Relaxed crystal structures

Ag2CdGeS4 (Pmn21), relaxed in r2SCANh:
{"group": "Pmn2_1", "cell": {"a": 7.778, "b": 7.109, "c": 6.646}, "sites": [["Ag", "4b", 0.2418, 0.1722, 0], ["Cd", "2a", 0, 0.3588, 0.4817], ["Ge", "2a", 0, 0.6733, 0.9854], ["S", "2a", 0, 0.3827, 0.8662], ["S", "2a", 0, 0.6789, 0.319], ["S", "4b", 0.2314, 0.8298, 0.8795]]}

Ag7Cd4ZnGe4S16 (P1), relaxed in r2SCANh:
{"group": "P1", "cell": {"a": 9.679, "b": 10.259, "c": 10.304, "alpha": 79.62, "beta": 116.8, "gamma": 64.94}, "sites": [["Zn", "1a", 0.182, 0.7857, 0.9505], ["Ag", "1a", 0.8427, 0.7145, 0.0428], ["Ag", "1a", 0.1536, 0.5428, 0.6947], ["Ag", "1a", 0.8184, 0.4714, 0.7844], ["Ag", "1a", 0.166, 0.3032, 0.4586], ["Ag", "1a", 0.8343, 0.1964, 0.5403], ["Ag", "1a", 0.1794, 0.0422, 0.21], ["Ag", "1a", 0.8313, 0.9623, 0.2929], ["Cd", "1a", 0.3495, 0.5867, 0.4168], ["Cd", "1a", 0.6517, 0.4301, 0.0623], ["Cd", "1a", 0.3538, 0.0802, 0.9192], ["Cd", "1a", 0.6496, 0.9312, 0.5666], ["Ge", "1a", 0.6733, 0.173, 0.8251], ["Ge", "1a", 0.3266, 0.8471, 0.6569], ["Ge", "1a", 0.6644, 0.6656, 0.3226], ["Ge", "1a", 0.3321, 0.3429, 0.1522], ["S", "1a", 0.3631, 0.3929, 0.617], ["S", "1a", 0.6217, 0.7542, 0.7503], ["S", "1a", 0.677, 0.4915, 0.4972], ["S", "1a", 0.3186, 0.6771, 0.8237], ["S", "1a", 0.8201, 0.538, 0.2308], ["S", "1a", 0.173, 0.0914, 0.6374], ["S", "1a", 0.8348, 0.2639, 0.9753], ["S", "1a", 0.1717, 0.8628, 0.4101], ["S", "1a", 0.3594, 0.8705, 0.1127], ["S", "1a", 0.6252, 0.2529, 0.244], ["S", "1a", 0.6735, 0.0021, 1.0015], ["S", "1a", 0.327, 0.1857, 0.326], ["S", "1a", 0.8665, -0.0039, 0.7508], ["S", "1a", 0.1801, 0.5978, 0.1252], ["S", "1a", 0.8084, 0.767, 0.4562], ["S", "1a", 0.1685, 0.3572, 0.9076]]}

Ag7PbCd4Ge4S16 (P1), relaxed in r2SCANh:
{"group": "P1", "cell": {"a": 9.76, "b": 10.4, "c": 10.194, "alpha": 82.32, "beta": 115.44, "gamma": 62.44}, "sites": [["Pb", "1a", 0.1335, 0.8255, 0.9969], ["Ag", "1a", 0.8184, 0.6968, 0.0288], ["Ag", "1a", 0.1638, 0.5408, 0.7433], ["Ag", "1a", 0.8167, 0.47, 0.7882], ["Ag", "1a", 0.168, 0.3007, 0.4674], ["Ag", "1a", 0.8313, 0.2218, 0.5195], ["Ag", "1a", 0.1426, 0.0558, 0.1967], ["Ag", "1a", 0.834, 0.9511, 0.2894], ["Cd", "1a", 0.3588, 0.5733, 0.4377], ["Cd", "1a", 0.6165, 0.4396, 0.0642], ["Cd", "1a", 0.3665, 0.0773, 0.9127], ["Cd", "1a", 0.6451, 0.9294, 0.5563], ["Ge", "1a", 0.6535, 0.1844, 0.8182], ["Ge", "1a", 0.3267, 0.8384, 0.6574], ["Ge", "1a", 0.6822, 0.6671, 0.333], ["Ge", "1a", 0.3308, 0.3224, 0.1677], ["S", "1a", 0.3625, 0.3891, 0.6346], ["S", "1a", 0.6236, 0.7609, 0.7378], ["S", "1a", 0.6687, 0.5096, 0.4908], ["S", "1a", 0.2958, 0.6881, 0.8535], ["S", "1a", 0.8256, 0.5211, 0.234], ["S", "1a", 0.173, 0.0931, 0.6395], ["S", "1a", 0.8084, 0.2742, 0.9591], ["S", "1a", 0.1675, 0.8607, 0.3983], ["S", "1a", 0.4065, 0.8873, 0.1397], ["S", "1a", 0.6174, 0.2414, 0.2444], ["S", "1a", 0.6855, -0.0009, 0.9899], ["S", "1a", 0.3234, 0.1658, 0.3303], ["S", "1a", 0.7887, 0.0666, 0.6988], ["S", "1a", 0.1756, 0.5588, 0.1714], ["S", "1a", 0.8481, 0.7476, 0.4744], ["S", "1a", 0.1701, 0.3436, 0.9213]]}

Ag7Cd4InGe4S16 (P1), relaxed in r2SCANh:
{"group": "P1", "cell": {"a": 9.745, "b": 10.29, "c": 9.997, "alpha": 81.32, "beta": 114.44, "gamma": 63.62}, "sites": [["In", "1a", 0.1155, 0.8628, 0.9871], ["Ag", "1a", 0.8384, 0.7056, 0.0323], ["Ag", "1a", 0.1772, 0.5509, 0.73], ["Ag", "1a", 0.8313, 0.4696, 0.7893], ["Ag", "1a", 0.1762, 0.2957, 0.4656], ["Ag", "1a", 0.8277, 0.2215, 0.5151], ["Ag", "1a", 0.134, 0.0432, 0.1858], ["Ag", "1a", 0.8304, 0.9627, 0.2897], ["Cd", "1a", 0.3651, 0.5771, 0.4244], ["Cd", "1a", 0.6235, 0.4512, 0.0561], ["Cd", "1a", 0.3672, 0.08, 0.92], ["Cd", "1a", 0.6196, 0.9352, 0.5431], ["Ge", "1a", 0.6521, 0.1854, 0.8113], ["Ge", "1a", 0.3205, 0.8474, 0.6621], ["Ge", "1a", 0.6991, 0.6642, 0.3364], ["Ge", "1a", 0.3269, 0.3314, 0.1579], ["S", "1a", 0.3681, 0.3876, 0.6265], ["S", "1a", 0.6066, 0.7593, 0.7415], ["S", "1a", 0.6784, 0.5057, 0.4948], ["S", "1a", 0.3085, 0.7012, 0.8425], ["S", "1a", 0.8425, 0.5182, 0.2365], ["S", "1a", 0.1693, 0.0942, 0.6436], ["S", "1a", 0.8063, 0.2762, 0.9528], ["S", "1a", 0.1737, 0.8522, 0.4187], ["S", "1a", 0.4273, 0.8723, 0.1489], ["S", "1a", 0.6091, 0.254, 0.2314], ["S", "1a", 0.6794, 0.0025, 0.9896], ["S", "1a", 0.3088, 0.1682, 0.3122], ["S", "1a", 0.7761, 0.0628, 0.6868], ["S", "1a", 0.1823, 0.5758, 0.149], ["S", "1a", 0.8506, 0.7524, 0.4843], ["S", "1a", 0.1702, 0.3548, 0.9081]]}

Ag7Cd4PdGe4S16 (P1), relaxed in r2SCANh:
{"group": "P1", "cell": {"a": 9.756, "b": 10.192, "c": 10.139, "alpha": 81.44, "beta": 115.9, "gamma": 62.96}, "sites": [["Pd", "1a", 0.1595, 0.8578, 0.9534], ["Ag", "1a", 0.8442, 0.7021, 0.0422], ["Ag", "1a", 0.1831, 0.5418, 0.7168], ["Ag", "1a", 0.8326, 0.4647, 0.7967], ["Ag", "1a", 0.1795, 0.2972, 0.4634], ["Ag", "1a", 0.8287, 0.2048, 0.5359], ["Ag", "1a", 0.1657, 0.0347, 0.1899], ["Ag", "1a", 0.832, 0.9633, 0.2938], ["Cd", "1a", 0.3571, 0.5839, 0.4118], ["Cd", "1a", 0.6254, 0.4483, 0.0552], ["Cd", "1a", 0.3564, 0.0871, 0.9136], ["Cd", "1a", 0.6377, 0.9335, 0.5603], ["Ge", "1a", 0.6733, 0.1708, 0.8274], ["Ge", "1a", 0.3212, 0.8515, 0.6559], ["Ge", "1a", 0.6861, 0.6624, 0.3346], ["Ge", "1a", 0.3255, 0.3483, 0.1556], ["S", "1a", 0.3842, 0.3812, 0.6241], ["S", "1a", 0.6139, 0.7593, 0.7464], ["S", "1a", 0.6816, 0.5007, 0.5018], ["S", "1a", 0.3013, 0.7057, 0.8269], ["S", "1a", 0.8334, 0.5241, 0.2353], ["S", "1a", 0.1646, 0.1031, 0.634], ["S", "1a", 0.8239, 0.2649, 0.9682], ["S", "1a", 0.171, 0.8626, 0.4095], ["S", "1a", 0.3966, 0.8737, 0.1267], ["S", "1a", 0.6163, 0.2589, 0.2407], ["S", "1a", 0.6781, 0.0025, 0.9973], ["S", "1a", 0.3207, 0.1772, 0.3149], ["S", "1a", 0.8303, 0.0235, 0.7359], ["S", "1a", 0.1735, 0.6011, 0.1312], ["S", "1a", 0.8363, 0.7575, 0.4724], ["S", "1a", 0.1691, 0.3651, 0.907]]}

Ag7Cd4InGe4S16 (P1), relaxed in r2SCAN:
{"group": "P1", "cell": {"a": 9.736, "b": 10.305, "c": 10.008, "alpha": 81.31, "beta": 114.5, "gamma": 63.62}, "sites": [["In", "1a", 0.1145, 0.8628, 0.9883], ["Ag", "1a", 0.8387, 0.7062, 0.0338], ["Ag", "1a", 0.1776, 0.5513, 0.7318], ["Ag", "1a", 0.8306, 0.4707, 0.7906], ["Ag", "1a", 0.1772, 0.295, 0.4667], ["Ag", "1a", 0.8269, 0.2224, 0.5155], ["Ag", "1a", 0.1339, 0.0421, 0.1854], ["Ag", "1a", 0.8304, 0.9632, 0.2901], ["Cd", "1a", 0.3655, 0.5773, 0.4257], ["Cd", "1a", 0.6238, 0.4514, 0.0571], ["Cd", "1a", 0.3658, 0.081, 0.9204], ["Cd", "1a", 0.6198, 0.9354, 0.5439], ["Ge", "1a", 0.6516, 0.186, 0.812], ["Ge", "1a", 0.3203, 0.848, 0.6629], ["Ge", "1a", 0.7, 0.6645, 0.3373], ["Ge", "1a", 0.3267, 0.3315, 0.1589], ["S", "1a", 0.366, 0.3887, 0.6267], ["S", "1a", 0.6084, 0.7591, 0.7435], ["S", "1a", 0.6801, 0.5052, 0.4969], ["S", "1a", 0.3077, 0.7018, 0.8435], ["S", "1a", 0.844, 0.5181, 0.2373], ["S", "1a", 0.1678, 0.0958, 0.6432], ["S", "1a", 0.8073, 0.2766, 0.9539], ["S", "1a", 0.1733, 0.853, 0.4184], ["S", "1a", 0.4261, 0.8727, 0.1492], ["S", "1a", 0.6108, 0.2534, 0.2331], ["S", "1a", 0.6798, 0.0021, 0.9911], ["S", "1a", 0.3074, 0.1678, 0.3124], ["S", "1a", 0.7764, 0.0635, 0.6873], ["S", "1a", 0.1819, 0.5769, 0.1496], ["S", "1a", 0.8519, 0.7533, 0.4853], ["S", "1a", 0.1687, 0.3563, 0.9077]]}

NaAg7Cd4Ge4S16 (P1), relaxed in r2SCAN:
{"group": "P1", "cell": {"a": 9.758, "b": 10.262, "c": 10.233, "alpha": 81.1, "beta": 116.14, "gamma": 63.74}, "sites": [["Na", "1a", 0.1586, 0.808, 0.9526], ["Ag", "1a", 0.8277, 0.7063, 0.0319], ["Ag", "1a", 0.1685, 0.5409, 0.7109], ["Ag", "1a", 0.8271, 0.4665, 0.7922], ["Ag", "1a", 0.1719, 0.2932, 0.4658], ["Ag", "1a", 0.8278, 0.2141, 0.5264], ["Ag", "1a", 0.1694, 0.0353, 0.2026], ["Ag", "1a", 0.8279, 0.9668, 0.2895], ["Cd", "1a", 0.3596, 0.5779, 0.4218], ["Cd", "1a", 0.6474, 0.4354, 0.0623], ["Cd", "1a", 0.3607, 0.0819, 0.9194], ["Cd", "1a", 0.6334, 0.9417, 0.552], ["Ge", "1a", 0.6643, 0.1765, 0.8217], ["Ge", "1a", 0.3289, 0.8433, 0.6538], ["Ge", "1a", 0.6768, 0.6717, 0.3299], ["Ge", "1a", 0.3246, 0.3438, 0.1556], ["S", "1a", 0.3734, 0.3818, 0.6238], ["S", "1a", 0.6185, 0.7594, 0.7388], ["S", "1a", 0.6782, 0.5036, 0.4979], ["S", "1a", 0.3311, 0.6752, 0.8201], ["S", "1a", 0.8329, 0.5292, 0.2391], ["S", "1a", 0.1714, 0.0897, 0.6408], ["S", "1a", 0.8302, 0.2599, 0.9664], ["S", "1a", 0.1698, 0.86, 0.4062], ["S", "1a", 0.3904, 0.8783, 0.1284], ["S", "1a", 0.6148, 0.2583, 0.2378], ["S", "1a", 0.6797, 0.0009, 0.9957], ["S", "1a", 0.3143, 0.1811, 0.3166], ["S", "1a", 0.8064, 0.0474, 0.7174], ["S", "1a", 0.1705, 0.5871, 0.1446], ["S", "1a", 0.8335, 0.7625, 0.4704], ["S", "1a", 0.1678, 0.3606, 0.9073]]}

CaAg7Cd4Ge4S16 (P1), relaxed in r2SCAN:
{"group": "P1", "cell": {"a": 9.76, "b": 10.337, "c": 10.308, "alpha": 79.4, "beta": 115.47, "gamma": 64.45}, "sites": [["Ca", "1a", 0.1605, 0.8319, 0.9284], ["Ag", "1a", 0.8399, 0.708, 0.0381], ["Ag", "1a", 0.1689, 0.5382, 0.7073], ["Ag", "1a", 0.8215, 0.4741, 0.7868], ["Ag", "1a", 0.1701, 0.2842, 0.4808], ["Ag", "1a", 0.8201, 0.2196, 0.5173], ["Ag", "1a", 0.1722, 0.0403, 0.2051], ["Ag", "1a", 0.8352, 0.9613, 0.2883], ["Cd", "1a", 0.3546, 0.5837, 0.4165], ["Cd", "1a", 0.6731, 0.4173, 0.0781], ["Cd", "1a", 0.3559, 0.0961, 0.9158], ["Cd", "1a", 0.6231, 0.942, 0.5422], ["Ge", "1a", 0.6603, 0.1793, 0.8211], ["Ge", "1a", 0.336, 0.8373, 0.657], ["Ge", "1a", 0.6848, 0.6661, 0.335], ["Ge", "1a", 0.3239, 0.3482, 0.1529], ["S", "1a", 0.3695, 0.3814, 0.6196], ["S", "1a", 0.6269, 0.7573, 0.7472], ["S", "1a", 0.6786, 0.4995, 0.5006], ["S", "1a", 0.3502, 0.653, 0.8295], ["S", "1a", 0.8379, 0.5283, 0.2421], ["S", "1a", 0.1714, 0.0751, 0.6597], ["S", "1a", 0.8329, 0.2567, 0.9625], ["S", "1a", 0.1742, 0.8575, 0.4081], ["S", "1a", 0.3965, 0.8819, 0.1352], ["S", "1a", 0.6219, 0.248, 0.2412], ["S", "1a", 0.6773, 0.0005, 0.9968], ["S", "1a", 0.305, 0.1904, 0.3192], ["S", "1a", 0.7906, 0.0526, 0.7087], ["S", "1a", 0.1759, 0.601, 0.1354], ["S", "1a", 0.8326, 0.762, 0.4715], ["S", "1a", 0.1631, 0.3629, 0.9069]]}

KAg7Cd4Ge4S16 (P1), relaxed in r2SCAN:
{"group": "P1", "cell": {"a": 9.754, "b": 10.336, "c": 10.156, "alpha": 81.2, "beta": 115.28, "gamma": 63.76}, "sites": [["K", "1a", 0.1078, 0.8555, 0.9449], ["Ag", "1a", 0.8285, 0.7012, 0.0265], ["Ag", "1a", 0.1575, 0.5613, 0.7262], ["Ag", "1a", 0.8271, 0.467, 0.7888], ["Ag", "1a", 0.1688, 0.304, 0.467], ["Ag", "1a", 0.8354, 0.2275, 0.5028], ["Ag", "1a", 0.1542, 0.0437, 0.2041], ["Ag", "1a", 0.8251, 0.9662, 0.2824], ["Cd", "1a", 0.362, 0.5715, 0.4303], ["Cd", "1a", 0.6463, 0.4362, 0.0598], ["Cd", "1a", 0.3697, 0.0819, 0.9226], ["Cd", "1a", 0.6204, 0.9447, 0.5402], ["Ge", "1a", 0.6456, 0.1898, 0.807], ["Ge", "1a", 0.3301, 0.8429, 0.6553], ["Ge", "1a", 0.6789, 0.675, 0.3313], ["Ge", "1a", 0.323, 0.3395, 0.1583], ["S", "1a", 0.3559, 0.3964, 0.6327], ["S", "1a", 0.6173, 0.7591, 0.7342], ["S", "1a", 0.6735, 0.5075, 0.4933], ["S", "1a", 0.3366, 0.6804, 0.8304], ["S", "1a", 0.8317, 0.5297, 0.2379], ["S", "1a", 0.1782, 0.0881, 0.6447], ["S", "1a", 0.8252, 0.2604, 0.9581], ["S", "1a", 0.1708, 0.8558, 0.4099], ["S", "1a", 0.4035, 0.8884, 0.1426], ["S", "1a", 0.6095, 0.2558, 0.2288], ["S", "1a", 0.6848, -0.0014, 0.987], ["S", "1a", 0.3038, 0.1822, 0.3157], ["S", "1a", 0.7434, 0.0995, 0.6602], ["S", "1a", 0.1748, 0.5751, 0.1573], ["S", "1a", 0.8379, 0.763, 0.4733], ["S", "1a", 0.1681, 0.3582, 0.9095]]}

Ag7MgCd4Ge4S16 (P1), relaxed in r2SCANh:
{"group": "P1", "cell": {"a": 9.666, "b": 10.33, "c": 10.338, "alpha": 79.54, "beta": 116.02, "gamma": 64.15}, "sites": [["Mg", "1a", 0.1731, 0.7983, 0.9534], ["Ag", "1a", 0.8337, 0.7116, 0.0372], ["Ag", "1a", 0.173, 0.5351, 0.702], ["Ag", "1a", 0.8206, 0.4713, 0.7853], ["Ag", "1a", 0.1721, 0.2937, 0.4644], ["Ag", "1a", 0.8241, 0.2056, 0.5337], ["Ag", "1a", 0.1778, 0.0395, 0.2127], ["Ag", "1a", 0.8277, 0.9642, 0.2908], ["Cd", "1a", 0.3549, 0.5856, 0.4192], ["Cd", "1a", 0.6547, 0.4314, 0.0652], ["Cd", "1a", 0.3479, 0.0882, 0.915], ["Cd", "1a", 0.644, 0.9343, 0.5594], ["Ge", "1a", 0.6744, 0.171, 0.8322], ["Ge", "1a", 0.3261, 0.8479, 0.6563], ["Ge", "1a", 0.6733, 0.6671, 0.3267], ["Ge", "1a", 0.3299, 0.3453, 0.1523], ["S", "1a", 0.3791, 0.3775, 0.6201], ["S", "1a", 0.6219, 0.7567, 0.747], ["S", "1a", 0.6809, 0.4949, 0.5002], ["S", "1a", 0.3207, 0.6776, 0.8252], ["S", "1a", 0.8287, 0.5312, 0.2335], ["S", "1a", 0.1689, 0.092, 0.6408], ["S", "1a", 0.8317, 0.2621, 0.9691], ["S", "1a", 0.1728, 0.8605, 0.4121], ["S", "1a", 0.3659, 0.8786, 0.1157], ["S", "1a", 0.6257, 0.254, 0.2438], ["S", "1a", 0.6747, 0.0013, 1.0003], ["S", "1a", 0.3219, 0.1848, 0.321], ["S", "1a", 0.8334, 0.0228, 0.7419], ["S", "1a", 0.1778, 0.5981, 0.1339], ["S", "1a", 0.8239, 0.7626, 0.4654], ["S", "1a", 0.1684, 0.3631, 0.9069]]}

Ag7Cd4SnGe4S16 (P1), relaxed in r2SCANh:
{"group": "P1", "cell": {"a": 9.757, "b": 10.368, "c": 10.2, "alpha": 82.17, "beta": 115.55, "gamma": 62.46}, "sites": [["Sn", "1a", 0.1335, 0.8266, 1.0031], ["Ag", "1a", 0.8206, 0.7005, 0.0315], ["Ag", "1a", 0.1685, 0.5424, 0.7468], ["Ag", "1a", 0.8175, 0.4695, 0.7876], ["Ag", "1a", 0.1693, 0.3008, 0.4668], ["Ag", "1a", 0.8342, 0.2158, 0.5258], ["Ag", "1a", 0.1373, 0.0562, 0.1909], ["Ag", "1a", 0.8374, 0.951, 0.292], ["Cd", "1a", 0.3609, 0.5739, 0.4373], ["Cd", "1a", 0.6069, 0.447, 0.0638], ["Cd", "1a", 0.3657, 0.0761, 0.9137], ["Cd", "1a", 0.644, 0.9298, 0.5572], ["Ge", "1a", 0.6536, 0.1857, 0.8206], ["Ge", "1a", 0.3273, 0.8385, 0.6597], ["Ge", "1a", 0.6851, 0.6662, 0.334], ["Ge", "1a", 0.33, 0.3227, 0.1669], ["S", "1a", 0.3615, 0.3908, 0.6338], ["S", "1a", 0.6233, 0.7609, 0.7401], ["S", "1a", 0.6721, 0.5075, 0.4918], ["S", "1a", 0.281, 0.701, 0.8592], ["S", "1a", 0.8256, 0.5212, 0.233], ["S", "1a", 0.1732, 0.094, 0.6392], ["S", "1a", 0.8005, 0.2817, 0.9592], ["S", "1a", 0.1709, 0.8605, 0.4019], ["S", "1a", 0.4055, 0.8844, 0.1389], ["S", "1a", 0.6172, 0.2423, 0.2466], ["S", "1a", 0.6836, 0.0014, 0.9922], ["S", "1a", 0.3211, 0.1659, 0.3282], ["S", "1a", 0.7958, 0.0602, 0.708], ["S", "1a", 0.1766, 0.563, 0.1674], ["S", "1a", 0.8487, 0.7483, 0.4759], ["S", "1a", 0.1697, 0.3446, 0.9199]]}

Ag7Cd4NiGe4S16 (P1), relaxed in r2SCANh:
{"group": "P1", "cell": {"a": 9.631, "b": 10.177, "c": 10.222, "alpha": 80.8, "beta": 116.67, "gamma": 63.93}, "sites": [["Ni", "1a", 0.1806, 0.784, 0.9603], ["Ag", "1a", 0.8438, 0.7049, 0.0408], ["Ag", "1a", 0.1704, 0.5389, 0.701], ["Ag", "1a", 0.8253, 0.4691, 0.792], ["Ag", "1a", 0.1695, 0.297, 0.4626], ["Ag", "1a", 0.8249, 0.1994, 0.5391], ["Ag", "1a", 0.1814, 0.0346, 0.2104], ["Ag", "1a", 0.8278, 0.9625, 0.2902], ["Cd", "1a", 0.3567, 0.5831, 0.4156], ["Cd", "1a", 0.6361, 0.4426, 0.0561], ["Cd", "1a", 0.3503, 0.0773, 0.9205], ["Cd", "1a", 0.6461, 0.94, 0.5676], ["Ge", "1a", 0.6797, 0.1665, 0.8331], ["Ge", "1a", 0.3221, 0.8469, 0.6571], ["Ge", "1a", 0.6651, 0.67, 0.3231], ["Ge", "1a", 0.3297, 0.3488, 0.1523], ["S", "1a", 0.3861, 0.3759, 0.623], ["S", "1a", 0.6175, 0.7593, 0.7453], ["S", "1a", 0.6836, 0.4955, 0.5007], ["S", "1a", 0.3062, 0.6914, 0.8245], ["S", "1a", 0.8263, 0.5345, 0.2334], ["S", "1a", 0.1654, 0.0962, 0.6357], ["S", "1a", 0.8319, 0.262, 0.9726], ["S", "1a", 0.1709, 0.8604, 0.409], ["S", "1a", 0.3619, 0.8665, 0.1104], ["S", "1a", 0.6255, 0.2555, 0.2432], ["S", "1a", 0.6733, 0.0016, 0.9965], ["S", "1a", 0.3233, 0.1861, 0.3193], ["S", "1a", 0.8562, 0.0133, 0.7597], ["S", "1a", 0.1774, 0.6045, 0.126], ["S", "1a", 0.8177, 0.7661, 0.4624], ["S", "1a", 0.171, 0.3606, 0.9065]]}

LiAg7Cd4Ge4S16 (P1), relaxed in r2SCANh:
{"group": "P1", "cell": {"a": 9.693, "b": 10.212, "c": 10.21, "alpha": 80.8, "beta": 116.35, "gamma": 63.8}, "sites": [["Li", "1a", 0.1742, 0.7972, 0.9556], ["Ag", "1a", 0.8406, 0.7062, 0.0384], ["Ag", "1a", 0.1725, 0.5366, 0.7035], ["Ag", "1a", 0.8276, 0.4674, 0.7924], ["Ag", "1a", 0.1702, 0.2962, 0.4641], ["Ag", "1a", 0.8275, 0.2037, 0.5367], ["Ag", "1a", 0.1774, 0.0359, 0.2079], ["Ag", "1a", 0.8294, 0.9642, 0.2909], ["Cd", "1a", 0.3586, 0.5812, 0.4146], ["Cd", "1a", 0.6403, 0.4402, 0.0581], ["Cd", "1a", 0.3557, 0.0783, 0.9201], ["Cd", "1a", 0.6412, 0.9396, 0.5615], ["Ge", "1a", 0.6746, 0.1702, 0.8287], ["Ge", "1a", 0.3259, 0.8442, 0.6559], ["Ge", "1a", 0.6714, 0.6708, 0.3262], ["Ge", "1a", 0.3282, 0.3463, 0.1528], ["S", "1a", 0.3839, 0.3771, 0.6216], ["S", "1a", 0.6178, 0.7585, 0.7436], ["S", "1a", 0.6826, 0.4986, 0.4996], ["S", "1a", 0.3153, 0.6846, 0.8209], ["S", "1a", 0.8288, 0.5327, 0.2349], ["S", "1a", 0.1688, 0.0922, 0.6378], ["S", "1a", 0.8309, 0.2611, 0.9702], ["S", "1a", 0.1721, 0.859, 0.4084], ["S", "1a", 0.3762, 0.871, 0.1194], ["S", "1a", 0.6213, 0.2569, 0.2416], ["S", "1a", 0.6755, 0.0022, 0.9964], ["S", "1a", 0.3208, 0.1845, 0.3186], ["S", "1a", 0.8367, 0.0237, 0.7448], ["S", "1a", 0.1763, 0.5972, 0.1304], ["S", "1a", 0.8257, 0.7633, 0.4666], ["S", "1a", 0.1708, 0.3597, 0.9066]]}

TlAg7Cd4Ge4S16 (P1), relaxed in r2SCANh:
{"group": "P1", "cell": {"a": 9.749, "b": 10.354, "c": 10.033, "alpha": 81.42, "beta": 114.71, "gamma": 63.53}, "sites": [["Tl", "1a", 0.1095, 0.8631, 0.98], ["Ag", "1a", 0.8328, 0.7042, 0.0282], ["Ag", "1a", 0.1687, 0.5578, 0.7359], ["Ag", "1a", 0.8306, 0.467, 0.7894], ["Ag", "1a", 0.1703, 0.3077, 0.4657], ["Ag", "1a", 0.834, 0.2275, 0.5079], ["Ag", "1a", 0.1429, 0.0501, 0.2005], ["Ag", "1a", 0.8278, 0.9641, 0.2877], ["Cd", "1a", 0.3645, 0.5725, 0.4294], ["Cd", "1a", 0.6306, 0.4463, 0.0558], ["Cd", "1a", 0.3704, 0.0812, 0.9192], ["Cd", "1a", 0.6253, 0.9377, 0.5455], ["Ge", "1a", 0.6498, 0.1885, 0.8093], ["Ge", "1a", 0.3252, 0.8461, 0.6587], ["Ge", "1a", 0.6892, 0.6717, 0.3345], ["Ge", "1a", 0.328, 0.3315, 0.161], ["S", "1a", 0.3637, 0.3938, 0.6349], ["S", "1a", 0.6118, 0.7584, 0.7372], ["S", "1a", 0.674, 0.5093, 0.4922], ["S", "1a", 0.3203, 0.697, 0.8388], ["S", "1a", 0.8344, 0.5262, 0.236], ["S", "1a", 0.1759, 0.0919, 0.6424], ["S", "1a", 0.8165, 0.2685, 0.957], ["S", "1a", 0.1734, 0.8528, 0.4148], ["S", "1a", 0.4201, 0.8872, 0.1508], ["S", "1a", 0.6098, 0.2547, 0.2295], ["S", "1a", 0.6842, 0.0009, 0.9876], ["S", "1a", 0.3119, 0.1735, 0.3206], ["S", "1a", 0.7573, 0.0865, 0.6693], ["S", "1a", 0.1803, 0.5681, 0.1586], ["S", "1a", 0.8485, 0.7552, 0.4818], ["S", "1a", 0.1715, 0.3537, 0.9114]]}
